Relaxed structures: GaS on Cu2WS4

In the stack, the two sheets are strained by up to about 3% to share a cell.

The stack (Cu12Ga30S54W6), relaxed in r2SCAN+rVV10:
102
Lattice="10.7565 0 0 5.3783 15.8351 0 0 0 24.4804" pbc="T T F"
S 1.295 1.273 6.979
S 6.667 1.273 6.983
S 4.087 4.009 6.983
S 9.467 4.007 6.982
S 6.668 6.551 6.989
S 12.048 6.552 6.985
S 4.088 9.286 6.99
S 9.466 9.285 6.99
S 6.67 11.826 6.986
S 12.045 11.827 6.988
S 9.464 14.561 6.984
S 14.845 14.56 6.982
W 0.003 0.001 8.28
Cu 2.69 0.001 8.293
W 5.374 0.002 8.286
Cu 8.065 -0.001 8.289
Cu 5.373 2.638 8.289
Cu 10.759 2.639 8.284
Cu 2.693 5.279 8.29
W 5.375 5.278 8.292
Cu 8.068 5.275 8.291
W 10.762 5.274 8.286
Cu 5.377 7.918 8.3
Cu 10.757 7.917 8.298
W 5.378 10.559 8.295
Cu 8.065 10.557 8.297
W 10.755 10.557 8.296
Cu 13.444 10.559 8.294
Cu 5.383 13.199 8.291
Cu 10.755 13.196 8.294
S 4.086 1.268 9.603
S 9.466 1.273 9.578
S 6.661 4.001 9.594
S 12.055 4.004 9.592
S 4.088 6.547 9.609
S 9.473 6.536 9.602
S 6.663 9.287 9.608
S 12.044 9.289 9.608
S 4.092 11.839 9.597
S 9.47 11.824 9.612
S 6.673 14.573 9.598
S 12.039 14.573 9.6
S 2.098 1.234 12.891
S 5.696 1.23 12.898
S 9.271 1.23 12.938
S 3.896 4.391 12.89
S 7.488 4.4 12.921
S 11.059 4.404 12.912
S 5.691 7.563 12.898
S 9.273 7.576 12.915
S 12.859 7.559 12.899
S 3.893 10.725 12.911
S 7.482 10.734 12.901
S 11.068 10.732 12.902
S 5.681 13.891 12.913
S 9.274 13.903 12.89
S 12.868 13.895 12.915
Ga 3.894 0.166 13.95
Ga 0.318 0.157 13.961
Ga 7.473 0.162 13.971
Ga 2.1 3.332 13.955
Ga 5.687 3.327 13.959
Ga 9.278 3.333 13.972
Ga 3.9 6.49 13.953
Ga 7.481 6.502 13.962
Ga 11.064 6.502 13.964
Ga 5.688 9.664 13.957
Ga 9.273 9.671 13.966
Ga 12.859 9.658 13.958
Ga 7.487 12.829 13.958
Ga 11.065 12.83 13.954
Ga 14.649 12.827 13.969
Ga 0.316 0.162 16.4
Ga 3.894 0.168 16.396
Ga 7.477 0.164 16.407
Ga 2.099 3.335 16.4
Ga 5.687 3.33 16.404
Ga 9.277 3.333 16.404
Ga 3.899 6.495 16.399
Ga 7.481 6.501 16.401
Ga 11.064 6.502 16.404
Ga 5.685 9.669 16.4
Ga 9.272 9.668 16.406
Ga 12.863 9.664 16.399
Ga 7.483 12.831 16.402
Ga 11.068 12.835 16.397
Ga 14.648 12.834 16.405
S 2.104 1.234 17.458
S 5.685 1.232 17.46
S 9.275 1.23 17.456
S 3.894 4.398 17.46
S 7.481 4.4 17.457
S 11.067 4.402 17.461
S 5.688 7.568 17.457
S 9.273 7.568 17.46
S 12.862 7.565 17.457
S 3.894 10.734 17.46
S 7.479 10.734 17.46
S 11.07 10.734 17.456
S 5.689 13.898 17.458
S 9.275 13.903 17.456
S 12.856 13.9 17.462
